Relaxed structures: F-43m CuBr(100) on P63mc ZnS(10-10) [4H polytype]

6 cells of CuBr(100) on 2 of ZnS(10-10), with [011] along [1-210]; the film is strained by +4.2% and −4.5% in the plane and +0.5% along its normal. The learned potential PET-MAD placed the film on the substrate, for up to three pairs of terminations. DFT then relaxed up to 6 Å on each side of the interface, with the rest of the substrate held and the rest of the film rigid, and the same atoms of each slab alone.

The interface (48 Br, 48 Cu, 48 S and 48 Zn atoms), relaxed in r2SCAN+rVV10:
192
Lattice="-7.5918 0 0 -3.7959 -12.425 0 0 0 53.76" pbc="T T F"
S -7.597 -11.805 6.527
S -3.801 -11.805 6.527
Zn -7.592 -9.761 7.207
Zn -3.797 -9.761 7.207
Zn -5.699 -0.192 7.588
Zn -1.903 -0.192 7.588
S -5.695 -2.471 7.659
S -1.9 -2.471 7.659
S -9.492 -8.589 7.753
S -5.696 -8.589 7.753
Zn -9.495 -6.417 8.332
Zn -5.699 -6.417 8.332
Zn -7.593 -2.882 8.802
Zn -3.797 -2.882 8.802
S -7.596 -5.396 8.91
S -3.8 -5.396 8.91
S -9.491 -11.731 9.905
S -5.695 -11.731 9.905
Zn -9.491 -9.446 10.038
Zn -5.695 -9.446 10.038
S -7.593 -8.556 11.048
S -3.797 -8.556 11.048
Zn -7.592 -6.229 11.12
Zn -3.796 -6.229 11.12
S -7.592 -2.344 11.081
S -3.796 -2.344 11.081
Zn -7.593 -0.015 11.057
Zn -3.797 -0.015 11.057
S -5.694 -5.436 12.161
S -1.898 -5.436 12.161
Zn -5.694 -3.106 12.161
Zn -1.898 -3.106 12.161
S -7.592 -11.649 13.257
S -3.796 -11.649 13.257
Zn -7.592 -9.318 13.257
Zn -3.796 -9.318 13.257
S -9.49 -8.539 14.353
S -5.694 -8.539 14.353
Zn -9.49 -6.216 14.353
Zn -5.694 -6.216 14.353
S -5.694 -2.327 14.353
S -1.898 -2.327 14.353
Zn -5.694 -0.003 14.353
Zn -1.898 -0.003 14.353
S -7.592 -5.436 15.449
S -3.796 -5.436 15.449
Zn -7.592 -3.106 15.449
Zn -3.796 -3.106 15.449
S -9.49 -11.649 16.545
S -5.694 -11.649 16.545
Zn -9.49 -9.318 16.545
Zn -5.694 -9.318 16.545
S -7.592 -8.539 17.64
S -3.796 -8.539 17.64
Zn -7.592 -6.216 17.64
Zn -3.796 -6.216 17.64
S -7.592 -2.327 17.64
S -3.796 -2.327 17.64
Zn -7.592 -0.003 17.64
Zn -3.796 -0.003 17.64
S -5.694 -5.436 18.736
S -1.898 -5.436 18.736
Zn -5.694 -3.106 18.736
Zn -1.898 -3.106 18.736
S -7.592 -11.649 19.832
S -3.796 -11.649 19.832
Zn -7.592 -9.318 19.832
Zn -3.796 -9.318 19.832
Zn -9.487 -12.407 20.948
S -9.499 -8.56 20.931
Zn -5.654 -6.254 20.897
Zn -9.444 -6.244 20.896
S -5.714 -2.306 20.923
S -1.909 -2.313 20.936
Zn -5.691 -12.412 20.954
S -5.705 -8.573 20.95
S -7.545 -5.438 21.925
S -3.751 -5.42 21.912
Zn -7.601 -3.118 22.008
Zn -3.824 -3.1 21.995
S -5.655 -11.678 23.195
S -9.452 -11.649 23.177
Zn -9.566 -9.29 23.155
Zn -5.733 -9.322 23.185
Zn -3.689 -6.32 24.029
Zn -7.444 -6.349 24.058
S -7.624 -2.333 24.235
S -3.9 -2.318 24.223
Zn -7.527 -0.026 24.223
Zn -3.761 -0.007 24.241
S -7.679 -8.646 24.263
S -3.87 -8.631 24.287
Zn -1.987 -3.31 24.975
S -5.572 -5.612 25.146
S -1.752 -5.546 25.069
Zn -5.757 -3.377 25.165
Cu -4.684 -7.511 26.153
Cu -8.465 -8.545 26.347
Br -10.886 -11.899 26.759
Br -7.057 -11.905 26.776
Cu -8.676 -4.833 27.071
Br -3.148 -3.385 27.508
Br -6.795 -3.384 27.575
Br -2.782 -7.76 27.651
Br -6.583 -7.73 27.686
Cu -9.807 -10.133 27.917
Cu -7.186 -10.036 28.302
Cu -6.986 -1.07 28.536
Cu -3.115 -1.134 28.511
Cu -6.859 -5.545 28.695
Cu -2.915 -5.472 28.702
Br -5.009 -9.891 29.849
Br -5.045 -1.434 30.026
Br -8.806 -9.887 30.129
Br -1.252 -1.343 30.078
Br -4.87 -5.67 30.178
Br -8.677 -5.593 30.293
Cu -4.975 -7.985 31.299
Cu -4.972 -3.517 31.33
Cu -8.755 -11.933 31.43
Cu -4.959 -11.648 31.401
Cu -8.765 -7.797 31.377
Cu -1.176 -3.363 31.38
Br -10.663 -11.848 32.895
Br -6.867 -11.848 32.895
Br -6.867 -7.706 32.895
Br -3.071 -7.706 32.895
Br -6.867 -3.565 32.895
Br -3.071 -3.565 32.895
Cu -6.866 -9.777 34.189
Cu -3.07 -9.777 34.189
Cu -6.866 -5.635 34.189
Cu -3.07 -5.635 34.189
Cu -6.866 -1.494 34.189
Cu -3.07 -1.494 34.189
Br -8.765 -9.777 35.721
Br -4.969 -9.777 35.721
Br -8.765 -5.636 35.721
Br -4.969 -5.636 35.721
Br -4.969 -1.494 35.721
Br -1.173 -1.494 35.721
Cu -8.764 -11.848 37.015
Cu -4.968 -11.848 37.015
Cu -8.764 -7.706 37.015
Cu -4.968 -7.706 37.015
Cu -4.968 -3.564 37.015
Cu -1.172 -3.564 37.015
Br -10.663 -11.848 38.547
Br -6.867 -11.848 38.547
Br -6.867 -7.706 38.547
Br -3.071 -7.706 38.547
Br -6.867 -3.565 38.547
Br -3.071 -3.565 38.547
Cu -6.866 -9.777 39.842
Cu -3.07 -9.777 39.842
Cu -6.866 -5.635 39.842
Cu -3.07 -5.635 39.842
Cu -6.866 -1.494 39.842
Cu -3.07 -1.494 39.842
Br -8.765 -9.777 41.374
Br -4.969 -9.777 41.374
Br -8.765 -5.636 41.374
Br -4.969 -5.636 41.374
Br -4.969 -1.494 41.374
Br -1.173 -1.494 41.374
Cu -8.764 -11.848 42.668
Cu -4.968 -11.848 42.668
Cu -8.764 -7.706 42.668
Cu -4.968 -7.706 42.668
Cu -4.968 -3.564 42.668
Cu -1.172 -3.564 42.668
Br -10.659 -11.914 44.185
Br -6.873 -11.912 44.186
Br -6.863 -7.772 44.185
Br -3.077 -7.771 44.186
Br -6.873 -3.629 44.186
Br -3.067 -3.631 44.185
Cu -6.66 -10.002 45.641
Cu -3.284 -9.996 45.625
Cu -7.08 -5.854 45.625
Cu -2.864 -5.86 45.641
Cu -6.66 -1.718 45.641
Cu -3.284 -1.713 45.625
Cu -4.975 -11.562 46.776
Cu -8.771 -7.42 46.776
Cu -4.975 -3.278 46.776
Br -8.764 -9.696 46.927
Br -4.968 -5.555 46.927
Br -1.173 -1.413 46.927
Br -4.966 -9.319 47.223
Br -8.762 -5.177 47.223
Br -4.966 -1.036 47.223

The strained slab of F-43m CuBr(100) alone (48 Br and 48 Cu atoms), relaxed in r2SCAN+rVV10:
96
Lattice="-7.5918 0 0 -3.7959 -12.425 0 0 0 33.6" pbc="T T F"
Br -7.268 -7.779 6.693
Br -10.771 -11.787 6.831
Br -6.859 -11.81 6.82
Br -3.445 -3.502 6.765
Br -2.919 -7.584 6.875
Br -6.639 -3.675 6.908
Cu -5.101 -7.987 7.239
Cu -1.257 -3.559 7.181
Cu -7.356 -1.518 7.83
Cu -2.635 -1.484 7.917
Cu -5.032 -0.27 7.87
Cu -6.763 -9.729 8.112
Cu -3.308 -9.671 8.094
Cu -6.702 -5.916 8.098
Cu -2.84 -5.418 8.131
Br -8.821 -9.771 9.647
Br -8.651 -5.689 9.743
Br -4.865 -5.674 9.685
Br -5.027 -9.802 9.819
Br -1.155 -1.512 9.826
Br -4.931 -1.546 9.855
Cu -8.759 -11.808 10.939
Cu -8.762 -7.798 11.026
Cu -4.963 -7.683 11.034
Cu -1.176 -3.655 11.031
Cu -4.96 -11.87 11.082
Cu -4.975 -3.709 11.054
Br -10.656 -11.841 12.567
Br -6.86 -11.841 12.567
Br -6.86 -7.699 12.567
Br -3.064 -7.699 12.567
Br -6.86 -3.557 12.567
Br -3.064 -3.557 12.567
Cu -6.859 -9.77 13.861
Cu -3.063 -9.77 13.861
Cu -6.859 -5.628 13.861
Cu -3.063 -5.628 13.861
Cu -6.859 -1.486 13.861
Cu -3.063 -1.486 13.861
Br -8.758 -9.77 15.393
Br -4.962 -9.77 15.393
Br -8.758 -5.628 15.393
Br -4.962 -5.628 15.393
Br -4.962 -1.487 15.393
Br -1.166 -1.487 15.393
Cu -8.757 -11.84 16.687
Cu -4.961 -11.84 16.687
Cu -8.757 -7.699 16.687
Cu -4.961 -7.699 16.687
Cu -4.961 -3.557 16.687
Cu -1.165 -3.557 16.687
Br -10.656 -11.841 18.219
Br -6.86 -11.841 18.219
Br -6.86 -7.699 18.219
Br -3.064 -7.699 18.219
Br -6.86 -3.557 18.219
Br -3.064 -3.557 18.219
Cu -6.859 -9.77 19.513
Cu -3.063 -9.77 19.513
Cu -6.859 -5.628 19.513
Cu -3.063 -5.628 19.513
Cu -6.859 -1.486 19.513
Cu -3.063 -1.486 19.513
Br -8.758 -9.77 21.045
Br -4.962 -9.77 21.045
Br -8.758 -5.628 21.045
Br -4.962 -5.628 21.045
Br -4.962 -1.487 21.045
Br -1.166 -1.487 21.045
Cu -8.757 -11.84 22.339
Cu -4.961 -11.84 22.339
Cu -8.757 -7.699 22.339
Cu -4.961 -7.699 22.339
Cu -4.961 -3.557 22.339
Cu -1.165 -3.557 22.339
Br -10.652 -11.906 23.857
Br -6.866 -11.905 23.857
Br -6.856 -7.765 23.857
Br -3.07 -7.763 23.857
Br -6.866 -3.622 23.857
Br -3.06 -3.623 23.857
Cu -6.653 -9.994 25.313
Cu -3.277 -9.989 25.297
Cu -2.857 -5.853 25.313
Cu -7.073 -5.847 25.297
Cu -6.653 -1.711 25.313
Cu -3.277 -1.705 25.297
Cu -4.968 -11.554 26.447
Cu -8.764 -7.413 26.447
Cu -4.968 -3.271 26.447
Br -8.757 -9.689 26.598
Br -4.962 -5.547 26.598
Br -1.166 -1.406 26.598
Br -4.959 -9.312 26.895
Br -8.755 -5.17 26.895
Br -4.959 -1.028 26.895

The interface (48 Br, 48 Cu, 48 S and 48 Zn atoms), relaxed in r2SCAN+rVV10:
192
Lattice="-7.5918 0 0 -3.7959 -12.425 0 0 0 57.6" pbc="T T F"
S -7.597 -11.805 7.24
S -3.801 -11.805 7.24
Zn -7.592 -9.761 7.92
Zn -3.797 -9.761 7.92
Zn -5.699 -0.192 8.301
Zn -1.903 -0.192 8.301
S -5.695 -2.471 8.372
S -1.9 -2.471 8.372
S -9.492 -8.589 8.466
S -5.696 -8.589 8.466
Zn -9.495 -6.417 9.045
Zn -5.699 -6.417 9.045
Zn -7.593 -2.882 9.515
Zn -3.797 -2.882 9.515
S -7.596 -5.396 9.623
S -3.8 -5.396 9.623
S -9.491 -11.731 10.618
S -5.695 -11.731 10.618
Zn -9.491 -9.446 10.751
Zn -5.695 -9.446 10.751
S -7.593 -8.556 11.761
S -3.797 -8.556 11.761
Zn -7.592 -6.229 11.832
Zn -3.796 -6.229 11.832
S -7.592 -2.344 11.794
S -3.796 -2.344 11.794
Zn -7.593 -0.015 11.77
Zn -3.797 -0.015 11.77
S -5.694 -5.436 12.874
S -1.898 -5.436 12.874
Zn -5.694 -3.106 12.874
Zn -1.898 -3.106 12.874
S -7.592 -11.649 13.97
S -3.796 -11.649 13.97
Zn -7.592 -9.318 13.97
Zn -3.796 -9.318 13.97
S -9.49 -8.539 15.066
S -5.694 -8.539 15.066
Zn -9.49 -6.216 15.066
Zn -5.694 -6.216 15.066
S -5.694 -2.327 15.066
S -1.898 -2.327 15.066
Zn -5.694 -0.003 15.066
Zn -1.898 -0.003 15.066
S -7.592 -5.436 16.162
S -3.796 -5.436 16.162
Zn -7.592 -3.106 16.162
Zn -3.796 -3.106 16.162
S -9.49 -11.649 17.257
S -5.694 -11.649 17.257
Zn -9.49 -9.318 17.257
Zn -5.694 -9.318 17.257
S -7.592 -8.539 18.353
S -3.796 -8.539 18.353
Zn -7.592 -6.216 18.353
Zn -3.796 -6.216 18.353
S -7.592 -2.327 18.353
S -3.796 -2.327 18.353
Zn -7.592 -0.003 18.353
Zn -3.796 -0.003 18.353
S -5.694 -5.436 19.449
S -1.898 -5.436 19.449
Zn -5.694 -3.106 19.449
Zn -1.898 -3.106 19.449
S -7.592 -11.649 20.545
S -3.796 -11.649 20.545
Zn -7.592 -9.318 20.545
Zn -3.796 -9.318 20.545
Zn -9.502 -12.424 21.62
Zn -5.68 -12.409 21.636
S -9.484 -8.553 21.62
S -5.697 -8.562 21.633
Zn -9.46 -6.24 21.647
Zn -5.709 -6.246 21.64
S -5.73 -2.331 21.639
S -1.894 -2.32 21.632
Zn -3.805 -3.188 22.603
S -3.792 -5.481 22.724
Zn -7.622 -3.172 22.716
S -7.579 -5.482 22.82
S -9.536 -11.607 23.814
S -5.656 -11.612 23.854
Zn -9.469 -9.162 23.888
Zn -5.696 -9.18 23.909
Zn -3.811 -0.116 24.415
S -3.796 -2.34 24.801
Zn -3.823 -6.402 24.9
Zn -7.589 -0.021 24.896
S -3.782 -8.647 25.003
Zn -7.534 -6.437 25.041
S -7.665 -2.335 24.956
S -7.587 -8.683 25.061
Zn -5.707 -3.314 25.491
Zn -1.962 -3.332 25.879
S -1.911 -5.591 26.009
S -5.634 -5.442 26.076
Br -10.829 -11.814 27.324
Br -5.483 -8.346 28.035
Cu -4.854 -5.928 28.093
Cu -2.063 -5.708 28.148
Br -2.597 -2.494 28.061
Cu -4.253 -10.345 28.848
Cu -3.463 -4.109 29.518
Cu -7.221 -0.239 29.591
Cu -6.807 -8.803 29.988
Br -9.028 -9.61 30.057
Br -5.114 -1.308 30.205
Br -8.841 -5.667 30.322
Br -5.146 -5.487 30.444
Br -1.377 -1.252 30.842
Br -4.982 -10.025 31.069
Cu -9.154 -11.65 31.326
Cu -1.465 -3.565 31.429
Cu -8.655 -7.869 31.625
Cu -5.059 -7.681 31.591
Cu -5.048 -3.236 31.585
Cu -1.327 -0.315 33.031
Br -7.012 -3.44 33.141
Br -7.236 -11.656 33.25
Br -6.921 -7.529 33.239
Br -3.091 -7.541 33.163
Br -3.218 -3.433 33.211
Br -10.602 -11.672 33.318
Cu -6.992 -9.615 34.492
Cu -3.196 -9.615 34.492
Cu -6.992 -5.474 34.492
Cu -3.196 -5.474 34.492
Cu -6.992 -1.332 34.492
Cu -3.196 -1.332 34.492
Br -8.891 -9.616 36.024
Br -5.095 -9.616 36.024
Br -8.891 -5.474 36.024
Br -5.095 -5.474 36.024
Br -5.095 -1.332 36.024
Br -1.299 -1.332 36.024
Cu -8.89 -11.686 37.318
Cu -5.094 -11.686 37.318
Cu -8.89 -7.544 37.318
Cu -5.094 -7.544 37.318
Cu -5.094 -3.403 37.318
Cu -1.298 -3.403 37.318
Br -10.789 -11.686 38.85
Br -6.993 -11.686 38.85
Br -6.993 -7.545 38.85
Br -3.197 -7.545 38.85
Br -6.993 -3.403 38.85
Br -3.197 -3.403 38.85
Cu -6.992 -9.615 40.145
Cu -3.196 -9.615 40.145
Cu -6.992 -5.474 40.145
Cu -3.196 -5.474 40.145
Cu -6.992 -1.332 40.145
Cu -3.196 -1.332 40.145
Br -8.891 -9.616 41.677
Br -5.095 -9.616 41.677
Br -8.891 -5.474 41.677
Br -5.095 -5.474 41.677
Br -5.095 -1.332 41.677
Br -1.299 -1.332 41.677
Cu -8.89 -11.686 42.971
Cu -5.094 -11.686 42.971
Cu -8.89 -7.544 42.971
Cu -5.094 -7.544 42.971
Cu -5.094 -3.403 42.971
Cu -1.298 -3.403 42.971
Br -10.789 -11.686 44.503
Br -6.993 -11.686 44.503
Br -6.993 -7.545 44.503
Br -3.197 -7.545 44.503
Br -6.993 -3.403 44.503
Br -3.197 -3.403 44.503
Cu -6.98 -9.614 45.799
Cu -3.204 -9.618 45.798
Cu -7 -5.476 45.798
Cu -3.184 -5.472 45.799
Cu -6.98 -1.331 45.799
Cu -3.204 -1.335 45.798
Br -8.89 -9.608 47.321
Br -5.094 -9.601 47.34
Br -8.89 -5.46 47.34
Br -5.094 -5.467 47.321
Br -5.094 -1.318 47.34
Br -1.298 -1.325 47.321
Cu -8.262 -11.663 48.446
Cu -5.715 -11.684 48.434
Cu -9.511 -7.542 48.434
Cu -4.466 -7.521 48.446
Cu -8.262 -3.38 48.446
Cu -5.715 -3.4 48.434
Br -6.982 -11.694 50.367
Br -3.187 -7.552 50.367
Br -6.982 -3.41 50.367

The strained slab of F-43m CuBr(100) alone (48 Br and 48 Cu atoms), relaxed in r2SCAN+rVV10:
96
Lattice="-7.5918 0 0 -3.7959 -12.425 0 0 0 36" pbc="T T F"
Br -10.978 -11.7 6.519
Br -7.195 -7.562 6.515
Br -3.384 -3.402 6.513
Cu -10.288 -10.477 8.34
Cu -6.5 -8.787 8.333
Cu -6.51 -6.336 8.338
Cu -2.699 -4.632 8.33
Cu -2.714 -2.181 8.344
Cu -6.501 -0.502 8.341
Br -4.818 -9.743 9.592
Br -8.617 -9.502 9.599
Br -8.622 -5.603 9.595
Br -4.824 -5.361 9.581
Br -4.829 -1.471 9.604
Br -1.033 -1.212 9.598
Cu -9.1 -11.698 10.479
Cu -5.306 -7.55 10.476
Cu -1.512 -3.408 10.476
Cu -5.189 -11.685 11.042
Cu -8.988 -7.552 11.042
Cu -5.192 -3.433 11.044
Br -10.733 -11.692 12.344
Br -7.149 -11.692 12.341
Br -6.938 -7.55 12.341
Br -3.356 -7.55 12.341
Br -7.153 -3.409 12.341
Br -3.143 -3.409 12.343
Cu -6.986 -9.62 13.611
Cu -3.19 -9.62 13.611
Cu -6.986 -5.479 13.611
Cu -3.19 -5.479 13.611
Cu -6.986 -1.337 13.611
Cu -3.19 -1.337 13.611
Br -8.885 -9.621 15.143
Br -5.089 -9.621 15.143
Br -8.885 -5.479 15.143
Br -5.089 -5.479 15.143
Br -5.089 -1.337 15.143
Br -1.293 -1.337 15.143
Cu -8.884 -11.691 16.437
Cu -5.088 -11.691 16.437
Cu -8.884 -7.55 16.437
Cu -5.088 -7.55 16.437
Cu -5.088 -3.408 16.437
Cu -1.292 -3.408 16.437
Br -10.783 -11.692 17.969
Br -6.987 -11.692 17.969
Br -6.987 -7.55 17.969
Br -3.191 -7.55 17.969
Br -6.987 -3.408 17.969
Br -3.191 -3.408 17.969
Cu -6.986 -9.62 19.263
Cu -3.19 -9.62 19.263
Cu -6.986 -5.479 19.263
Cu -3.19 -5.479 19.263
Cu -6.986 -1.337 19.263
Cu -3.19 -1.337 19.263
Br -8.885 -9.621 20.795
Br -5.089 -9.621 20.795
Br -8.885 -5.479 20.795
Br -5.089 -5.479 20.795
Br -5.089 -1.337 20.795
Br -1.293 -1.337 20.795
Cu -8.884 -11.691 22.089
Cu -5.088 -11.691 22.089
Cu -8.884 -7.55 22.089
Cu -5.088 -7.55 22.089
Cu -5.088 -3.408 22.089
Cu -1.292 -3.408 22.089
Br -10.783 -11.692 23.621
Br -6.987 -11.692 23.621
Br -6.987 -7.55 23.621
Br -3.191 -7.55 23.621
Br -6.987 -3.408 23.621
Br -3.191 -3.408 23.621
Cu -6.974 -9.619 24.918
Cu -3.198 -9.623 24.917
Cu -6.994 -5.482 24.917
Cu -3.178 -5.478 24.918
Cu -6.974 -1.336 24.918
Cu -3.198 -1.34 24.917
Br -8.884 -9.614 26.439
Br -5.088 -5.472 26.439
Br -1.292 -1.33 26.439
Br -5.088 -9.607 26.458
Br -8.884 -5.465 26.458
Br -5.088 -1.323 26.458
Cu -8.256 -11.668 27.564
Cu -5.71 -11.689 27.553
Cu -9.506 -7.547 27.553
Cu -4.46 -7.527 27.564
Cu -8.256 -3.385 27.564
Cu -5.71 -3.406 27.553
Br -6.977 -11.699 29.486
Br -3.181 -7.557 29.486
Br -6.977 -3.416 29.486
